Relaxed structures from a DFT study of benzaldehyde adsorbed on amorphous Si2N2O with 1.7 NH2, 3.4 OH and 3.4 NH per nm²

They can include metastable forms and reference structures, such as a clean host or a free molecule. Learned potentials proposed many of the starting structures, and made any amorphous part.

A slab (C7H30N38O19Si35), relaxed in r2SCAN+rVV10 with the first 43 atoms held:
129
Lattice="10.922 0 0 0.0679 10.7905 0 0 0 33" pbc="T T F"
H 0.708 9.594 5
H 10.115 7.177 5.79
N 0.896 10.101 5.853
H 7.609 5.787 5.981
H 4.85 7.588 6.139
H 3.106 3.447 6.18
H 0.412 4.178 6.151
H 6.426 8.573 6.28
H 3.903 5.499 6.486
H 7.761 3.693 6.649
O 9.733 1.228 6.785
H 4.053 0.94 6.923
N 7.094 8.241 6.956
Si 10.594 10.637 6.956
N 2.712 3.195 7.079
Si 4.576 6.609 7.206
Si 7.427 6.565 7.23
Si 10.137 7.73 7.165
N 9.49 9.339 7.226
N 7.232 0.273 7.261
Si 1.631 9.395 7.302
H 3.095 9.39 7.338
N 7.762 3.068 7.436
Si 1.142 3.917 7.402
H 6.286 0.528 7.525
Si 8.35 1.5 7.583
N 0.922 7.84 7.628
Si 3.59 1.934 7.909
Si 7.85 9.495 7.861
N 6.018 6.035 8.082
N 8.939 6.819 8.06
N 0.775 10.541 8.269
N 3.588 7.161 8.469
O 0.424 2.97 8.571
N 1.164 5.246 8.554
Si 1.85 6.815 8.665
O 4.874 2.335 8.835
O 2.588 1.441 9.069
Si 8.107 3.356 9.133
N 8.503 1.684 9.304
N 9.365 4.446 9.44
Si 9.002 6.091 9.548
Si 0.161 4.258 9.594
Si 1.458 0.441 9.608
N 7.651 9.658 9.611
Si 6.164 5.466 9.73
N 6.687 3.829 9.953
Si 3.833 7.172 10.188
Si 7.764 0.536 10.252
Si 5.569 2.565 10.288
O 10.337 6.607 10.29
N 2.102 7.255 10.347
O 2.453 10.035 10.266
N 7.524 6.311 10.39
O 4.795 5.887 10.497
N 0.435 1.042 10.891
N 6.265 1.107 10.964
O 4.39 8.367 11.142
Si 1.805 8.782 11.061
N 0.135 9.11 11.062
O 4.595 3.355 11.297
N 0.413 4.02 11.327
Si 7.955 9.212 11.322
Si 10.424 7.643 11.547
N 8.796 10.73 11.533
Si 10.463 10.612 11.675
Si 0.831 2.421 11.874
Si 8.006 6.423 12.033
N 8.828 7.922 11.972
N 2.45 2.238 12.341
Si 5.923 0.179 12.448
N 6.629 9.334 12.419
Si 3.688 3.372 12.606
Si 10.734 5.078 12.719
N 0.358 6.748 12.705
N 2.305 8.686 12.713
Si 3.982 8.98 12.653
N 4.308 10.687 12.745
N 8.974 5.165 12.769
O 3.197 4.823 13.105
O 10.909 2.14 13.277
N 6.867 6.477 13.285
O 10.712 10.457 13.303
Si 3.247 1.127 13.411
O 6.601 1.001 13.696
Si 6.434 8.107 13.721
O 6.758 3.725 13.766
Si 1.374 7.674 13.77
N 4.371 2.418 13.891
Si 7.66 5.066 13.974
N 4.76 8.228 13.961
N 0.62 4.57 14.147
Si 0.334 0.856 14.223
Si 6.039 2.383 14.355
H 4.231 7.473 14.396
N 2.02 0.627 14.502
H 0.342 3.688 14.546
Si 2.255 5.016 14.455
H 10.757 9.059 14.541
N 2.36 6.683 14.763
O 0.522 8.488 14.91
H 2.254 10.565 15.028
O 7.321 8.434 15.053
H 3.389 3.405 15.422
H 9.553 0.915 15.649
N 8.014 5.222 15.623
H 6.969 9.136 15.622
O 10.515 0.944 15.664
O 2.829 4.148 15.709
H 2.226 6.924 15.74
H 8.503 6.057 15.916
N 6.415 2.309 16.01
H 8.329 4.407 16.129
H 6.293 1.423 16.485
H 6.238 3.102 16.606
O 5.893 10.266 16.694
H 4.002 0.323 16.841
C 4.695 10.198 16.916
H 5.698 7.705 17.188
C 3.979 8.991 17.312
C 4.644 7.763 17.433
H 2.103 10.036 17.477
C 2.613 9.084 17.59
C 3.941 6.646 17.84
H 4.435 5.686 17.91
C 1.912 7.959 18.005
C 2.579 6.745 18.134
H 0.85 8.023 18.203
H 2.035 5.857 18.435

A slab (C7H30N38O19Si35), relaxed in r2SCAN+rVV10 with the first 43 atoms held:
129
Lattice="10.922 0 0 0.0679 10.7905 0 0 0 33" pbc="T T F"
H 0.708 9.594 5
H 10.115 7.177 5.79
N 0.896 10.101 5.853
H 7.609 5.787 5.981
H 4.85 7.588 6.139
H 3.106 3.447 6.18
H 0.412 4.178 6.151
H 6.426 8.573 6.28
H 3.903 5.499 6.486
H 7.761 3.693 6.649
O 9.733 1.228 6.785
H 4.053 0.94 6.923
N 7.094 8.241 6.956
Si 10.594 10.637 6.956
N 2.712 3.195 7.079
Si 4.576 6.609 7.206
Si 7.427 6.565 7.23
Si 10.137 7.73 7.165
N 9.49 9.339 7.226
N 7.232 0.273 7.261
Si 1.631 9.395 7.302
H 3.095 9.39 7.338
N 7.762 3.068 7.436
Si 1.142 3.917 7.402
H 6.286 0.528 7.525
Si 8.35 1.5 7.583
N 0.922 7.84 7.628
Si 3.59 1.934 7.909
Si 7.85 9.495 7.861
N 6.018 6.035 8.082
N 8.939 6.819 8.06
N 0.775 10.541 8.269
N 3.588 7.161 8.469
O 0.424 2.97 8.571
N 1.164 5.246 8.554
Si 1.85 6.815 8.665
O 4.874 2.335 8.835
O 2.588 1.441 9.069
Si 8.107 3.356 9.133
N 8.503 1.684 9.304
N 9.365 4.446 9.44
Si 9.002 6.091 9.548
Si 0.161 4.258 9.594
Si 1.458 0.439 9.609
N 7.657 9.659 9.611
Si 6.163 5.468 9.729
N 6.687 3.83 9.955
Si 3.83 7.176 10.191
Si 7.765 0.54 10.261
Si 5.565 2.568 10.29
O 10.33 6.619 10.291
N 2.1 7.258 10.347
O 2.447 10.033 10.274
N 7.524 6.314 10.388
O 4.798 5.893 10.498
N 0.426 1.039 10.882
N 6.263 1.11 10.973
Si 1.806 8.779 11.076
N 0.134 9.108 11.095
O 4.38 8.364 11.161
O 4.585 3.367 11.284
N 0.42 4.021 11.317
Si 7.957 9.208 11.315
N 8.796 10.726 11.542
Si 10.425 7.636 11.562
Si 10.464 10.618 11.687
Si 0.829 2.419 11.859
Si 8.007 6.41 12.029
N 8.824 7.919 11.994
N 2.446 2.219 12.317
N 6.624 9.33 12.402
Si 5.909 0.179 12.456
Si 3.672 3.366 12.591
Si 10.743 5.063 12.714
N 0.368 6.727 12.699
N 2.303 8.674 12.73
Si 3.974 8.978 12.677
N 8.98 5.155 12.761
N 4.296 10.681 12.762
O 3.176 4.813 13.101
O 10.873 2.16 13.24
N 6.861 6.45 13.278
O 10.721 10.493 13.325
Si 3.238 1.134 13.433
O 6.584 0.988 13.714
Si 6.439 8.097 13.684
O 6.8 3.686 13.79
Si 1.369 7.657 13.782
N 4.368 2.422 13.867
Si 7.675 5.043 13.966
N 4.778 8.214 13.975
N 0.614 4.558 14.149
Si 0.323 0.92 14.237
Si 6.016 2.372 14.368
H 4.254 7.449 14.399
H 10.912 9.204 14.415
N 1.994 0.738 14.541
Si 2.249 5 14.465
H 0.325 3.689 14.567
N 2.346 6.667 14.779
H 8.25 8.681 14.85
O 0.453 8.475 14.862
O 7.315 8.523 15.013
H 2.274 0.268 15.397
H 3.356 3.368 15.45
H 9.515 1.025 15.641
N 8.052 5.195 15.616
O 10.477 1.029 15.661
O 2.822 4.135 15.716
H 2.25 6.919 15.758
H 8.595 5.996 15.905
N 6.32 2.341 16.046
H 8.363 4.366 16.103
O 4.157 0.123 16.375
H 5.836 9.695 16.382
H 6.29 3.235 16.517
H 5.77 1.663 16.562
C 4.766 9.842 16.606
H 5.827 7.444 17.004
C 4.084 8.685 17.195
C 4.793 7.489 17.334
H 2.206 9.691 17.475
C 2.746 8.759 17.592
H 4.699 5.43 17.932
C 4.165 6.368 17.853
C 2.125 7.639 18.123
C 2.833 6.443 18.248
H 1.085 7.689 18.423
H 2.341 5.559 18.636

A slab (C7H30N38O19Si35), relaxed in r2SCAN+rVV10 with the first 43 atoms held:
129
Lattice="10.922 0 0 0.0679 10.7905 0 0 0 33" pbc="T T F"
H 0.708 9.594 5
H 10.115 7.177 5.79
N 0.896 10.101 5.853
H 7.609 5.787 5.981
H 4.85 7.588 6.139
H 3.106 3.447 6.18
H 0.412 4.178 6.151
H 6.426 8.573 6.28
H 3.903 5.499 6.486
H 7.761 3.693 6.649
O 9.733 1.228 6.785
H 4.053 0.94 6.923
N 7.094 8.241 6.956
Si 10.594 10.637 6.956
N 2.712 3.195 7.079
Si 4.576 6.609 7.206
Si 7.427 6.565 7.23
Si 10.137 7.73 7.165
N 9.49 9.339 7.226
N 7.232 0.273 7.261
Si 1.631 9.395 7.302
H 3.095 9.39 7.338
N 7.762 3.068 7.436
Si 1.142 3.917 7.402
H 6.286 0.528 7.525
Si 8.35 1.5 7.583
N 0.922 7.84 7.628
Si 3.59 1.934 7.909
Si 7.85 9.495 7.861
N 6.018 6.035 8.082
N 8.939 6.819 8.06
N 0.775 10.541 8.269
N 3.588 7.161 8.469
O 0.424 2.97 8.571
N 1.164 5.246 8.554
Si 1.85 6.815 8.665
O 4.874 2.335 8.835
O 2.588 1.441 9.069
Si 8.107 3.356 9.133
N 8.503 1.684 9.304
N 9.365 4.446 9.44
Si 9.002 6.091 9.548
Si 0.161 4.258 9.594
Si 1.455 0.442 9.61
N 7.648 9.666 9.614
Si 6.161 5.465 9.726
N 6.687 3.829 9.954
Si 3.833 7.175 10.188
Si 7.764 0.544 10.264
Si 5.565 2.569 10.29
O 10.333 6.608 10.297
N 2.103 7.256 10.347
O 2.446 10.037 10.277
N 7.521 6.313 10.376
O 4.795 5.89 10.495
N 0.421 1.039 10.884
N 6.27 1.122 10.993
O 4.394 8.367 11.147
Si 1.803 8.779 11.07
N 0.132 9.107 11.076
O 4.576 3.372 11.274
N 0.414 4.02 11.323
Si 7.953 9.217 11.323
N 8.794 10.732 11.543
Si 10.417 7.643 11.558
Si 10.463 10.611 11.686
Si 0.812 2.415 11.869
Si 8 6.415 12.014
N 8.815 7.918 11.972
N 2.436 2.229 12.308
N 6.631 9.341 12.428
Si 5.918 0.186 12.475
Si 3.657 3.379 12.573
Si 10.74 5.08 12.71
N 8.984 5.166 12.74
N 0.359 6.749 12.711
N 2.313 8.673 12.721
Si 3.988 8.975 12.662
N 4.301 10.683 12.753
O 3.168 4.827 13.086
N 6.831 6.426 13.241
O 10.891 2.139 13.27
O 10.724 10.458 13.312
Si 3.233 1.133 13.396
O 6.858 3.655 13.711
Si 6.454 8.074 13.689
O 6.554 0.991 13.766
N 4.356 2.431 13.847
Si 1.378 7.672 13.781
Si 7.677 5.046 13.932
N 4.783 8.216 13.962
N 0.605 4.566 14.147
Si 0.317 0.868 14.245
Si 6.002 2.419 14.34
H 4.258 7.46 14.399
N 2.012 0.697 14.51
H 0.344 3.664 14.512
Si 2.243 5.005 14.452
H 10.801 9.088 14.549
N 2.354 6.671 14.786
O 0.534 8.484 14.924
O 7.417 8.322 14.977
H 2.227 0.011 15.224
H 7.604 9.216 15.317
H 3.388 3.395 15.399
N 8.014 5.247 15.589
O 10.51 0.936 15.677
O 2.821 4.128 15.692
H 9.611 0.565 15.786
H 8.211 6.21 15.844
H 2.163 6.882 15.759
H 5.616 9.671 15.874
N 6.202 2.581 16.034
H 8.7 4.635 16.008
O 8.098 10.641 16.243
H 6.516 3.503 16.318
H 5.456 2.272 16.64
H 3.335 9.214 16.636
C 5.29 10.055 16.83
C 7.443 0.361 17.188
C 3.997 9.807 17.258
C 6.086 0.024 17.625
H 7.963 1.111 17.809
C 3.553 10.314 18.478
C 5.635 0.532 18.847
H 2.536 10.127 18.802
C 4.34 0.278 19.274
H 6.305 1.135 19.452
H 3.993 0.675 20.22

A slab (C7H30N38O19Si35), relaxed in r2SCAN+rVV10 with the first 43 atoms held:
129
Lattice="10.922 0 0 0.0679 10.7905 0 0 0 33" pbc="T T F"
H 0.708 9.594 5
H 10.115 7.177 5.79
N 0.896 10.101 5.853
H 7.609 5.787 5.981
H 4.85 7.588 6.139
H 3.106 3.447 6.18
H 0.412 4.178 6.151
H 6.426 8.573 6.28
H 3.903 5.499 6.486
H 7.761 3.693 6.649
O 9.733 1.228 6.785
H 4.053 0.94 6.923
N 7.094 8.241 6.956
Si 10.594 10.637 6.956
N 2.712 3.195 7.079
Si 4.576 6.609 7.206
Si 7.427 6.565 7.23
Si 10.137 7.73 7.165
N 9.49 9.339 7.226
N 7.232 0.273 7.261
Si 1.631 9.395 7.302
H 3.095 9.39 7.338
N 7.762 3.068 7.436
Si 1.142 3.917 7.402
H 6.286 0.528 7.525
Si 8.35 1.5 7.583
N 0.922 7.84 7.628
Si 3.59 1.934 7.909
Si 7.85 9.495 7.861
N 6.018 6.035 8.082
N 8.939 6.819 8.06
N 0.775 10.541 8.269
N 3.588 7.161 8.469
O 0.424 2.97 8.571
N 1.164 5.246 8.554
Si 1.85 6.815 8.665
O 4.874 2.335 8.835
O 2.588 1.441 9.069
Si 8.107 3.356 9.133
N 8.503 1.684 9.304
N 9.365 4.446 9.44
Si 9.002 6.091 9.548
Si 0.161 4.258 9.594
Si 1.461 0.438 9.608
N 7.65 9.659 9.611
Si 6.163 5.466 9.729
N 6.686 3.828 9.954
Si 3.832 7.172 10.19
Si 7.763 0.537 10.253
Si 5.566 2.565 10.29
O 10.336 6.607 10.291
N 2.102 7.253 10.348
O 2.454 10.032 10.271
N 7.523 6.312 10.386
O 4.795 5.887 10.498
N 0.438 1.041 10.886
N 6.26 1.104 10.963
Si 1.806 8.778 11.066
N 0.136 9.107 11.063
O 4.383 8.364 11.155
O 4.594 3.353 11.304
N 0.418 4.021 11.323
Si 7.954 9.213 11.322
Si 10.423 7.643 11.549
N 8.797 10.73 11.533
Si 10.465 10.612 11.672
Si 0.833 2.421 11.868
Si 8.004 6.424 12.028
N 8.826 7.923 11.97
Si 5.913 0.176 12.446
N 2.448 2.237 12.351
N 6.623 9.333 12.415
Si 3.691 3.368 12.616
Si 10.73 5.075 12.714
N 0.356 6.744 12.706
N 2.302 8.673 12.723
Si 3.976 8.978 12.668
N 8.972 5.163 12.759
N 4.299 10.685 12.762
O 3.199 4.821 13.119
O 10.888 2.142 13.253
N 6.861 6.474 13.275
O 10.723 10.455 13.299
Si 3.239 1.13 13.436
O 6.602 0.993 13.69
O 6.759 3.722 13.738
Si 6.442 8.105 13.717
Si 1.366 7.668 13.778
N 4.376 2.416 13.903
Si 7.657 5.064 13.962
N 4.765 8.225 13.973
N 0.611 4.561 14.144
Si 0.315 0.871 14.217
Si 6.053 2.381 14.346
H 4.247 7.455 14.393
N 1.995 0.677 14.527
H 0.331 3.675 14.534
Si 2.244 5 14.461
H 10.756 9.058 14.551
N 2.341 6.67 14.791
O 0.505 8.469 14.919
O 7.352 8.423 15.032
H 2.258 10.748 15.216
H 3.367 3.386 15.439
H 9.474 0.969 15.553
O 10.435 0.977 15.626
N 8.004 5.227 15.61
H 7.074 9.167 15.596
O 2.804 4.129 15.718
H 2.104 6.87 15.757
H 8.43 6.096 15.903
N 6.49 2.317 15.986
H 8.383 4.437 16.112
H 6.381 1.442 16.482
H 6.362 3.125 16.576
H 4.982 8.564 16.742
O 6.098 10.242 16.739
C 5.042 9.653 16.924
H 2.726 8.428 17.246
C 3.801 10.281 17.363
H 4.542 1.475 17.534
C 2.654 9.487 17.468
C 3.655 0.863 17.633
C 1.442 10.054 17.827
H 0.547 9.445 17.866
C 2.446 1.425 17.998
C 1.308 0.626 18.093
H 2.378 2.491 18.177
H 0.357 1.075 18.348

A slab (C7H30N38O19Si35), relaxed in r2SCAN+rVV10 with the first 43 atoms held:
129
Lattice="10.922 0 0 0.0679 10.7905 0 0 0 33" pbc="T T F"
H 0.708 9.594 5
H 10.115 7.177 5.79
N 0.896 10.101 5.853
H 7.609 5.787 5.981
H 4.85 7.588 6.139
H 3.106 3.447 6.18
H 0.412 4.178 6.151
H 6.426 8.573 6.28
H 3.903 5.499 6.486
H 7.761 3.693 6.649
O 9.733 1.228 6.785
H 4.053 0.94 6.923
N 7.094 8.241 6.956
Si 10.594 10.637 6.956
N 2.712 3.195 7.079
Si 4.576 6.609 7.206
Si 7.427 6.565 7.23
Si 10.137 7.73 7.165
N 9.49 9.339 7.226
N 7.232 0.273 7.261
Si 1.631 9.395 7.302
H 3.095 9.39 7.338
N 7.762 3.068 7.436
Si 1.142 3.917 7.402
H 6.286 0.528 7.525
Si 8.35 1.5 7.583
N 0.922 7.84 7.628
Si 3.59 1.934 7.909
Si 7.85 9.495 7.861
N 6.018 6.035 8.082
N 8.939 6.819 8.06
N 0.775 10.541 8.269
N 3.588 7.161 8.469
O 0.424 2.97 8.571
N 1.164 5.246 8.554
Si 1.85 6.815 8.665
O 4.874 2.335 8.835
O 2.588 1.441 9.069
Si 8.107 3.356 9.133
N 8.503 1.684 9.304
N 9.365 4.446 9.44
Si 9.002 6.091 9.548
Si 0.161 4.258 9.594
Si 1.467 0.427 9.603
N 7.687 9.665 9.593
Si 6.184 5.487 9.749
N 6.7 3.842 9.944
Si 3.817 7.15 10.19
O 2.434 9.986 10.227
Si 7.795 0.54 10.272
Si 5.583 2.59 10.262
O 10.33 6.614 10.301
N 2.087 7.225 10.349
O 4.804 5.889 10.499
N 7.542 6.283 10.485
N 0.47 1.035 10.896
N 6.281 1.14 10.948
Si 1.785 8.755 11.054
N 0.118 9.102 11.084
O 4.586 3.418 11.206
O 4.344 8.326 11.166
N 0.452 4.036 11.302
Si 7.978 9.177 11.27
N 8.817 10.702 11.543
Si 10.4 7.639 11.567
Si 10.486 10.617 11.707
Si 0.871 2.437 11.839
N 8.811 7.896 12.025
Si 7.978 6.387 12.206
N 6.556 9.342 12.191
Si 5.811 0.128 12.289
N 2.481 2.325 12.323
N 4.188 10.71 12.499
Si 3.76 3.418 12.559
Si 3.926 9.01 12.632
Si 10.828 5.076 12.692
N 0.355 6.75 12.718
N 2.272 8.673 12.716
N 9.034 5.073 12.794
O 3.322 4.876 13.102
O 10.928 2.183 13.22
Si 3.282 1.161 13.316
O 7.497 2.636 13.341
O 10.772 10.5 13.331
N 6.867 6.804 13.43
N 4.53 2.397 13.72
Si 6.472 8.465 13.68
O 6.342 0.536 13.801
Si 1.363 7.685 13.793
Si 8.166 4.02 13.858
N 4.791 8.494 14.001
N 0.744 4.569 14.106
O 6.633 4.628 14.118
Si 0.377 0.938 14.221
Si 6.176 2.101 14.198
Si 2.361 5.053 14.437
H 5.215 5.997 14.441
N 2.082 0.723 14.46
H 0.504 3.66 14.468
C 6.309 5.947 14.455
H 4.324 7.813 14.589
H 10.754 9.082 14.578
N 2.392 6.719 14.784
O 7.46 9.059 14.83
H 7.467 10.025 14.79
O 0.491 8.468 14.93
H 2.302 0.013 15.15
N 9.059 3.673 15.287
H 8.76 6.908 15.313
H 3.468 3.414 15.43
O 10.533 1.156 15.62
H 9.942 1.94 15.579
O 2.96 4.197 15.687
H 9.641 4.416 15.651
H 2.199 6.918 15.761
N 6.422 2.272 15.887
C 6.798 6.221 15.868
H 8.419 3.347 16.009
C 8.104 6.629 16.13
H 6.331 1.435 16.445
H 5.998 3.056 16.364
H 4.931 5.593 16.72
C 5.95 5.909 16.928
C 8.558 6.715 17.438
H 9.572 7.048 17.63
C 6.406 5.991 18.239
C 7.713 6.39 18.494
H 5.741 5.748 19.059
H 8.069 6.459 19.515
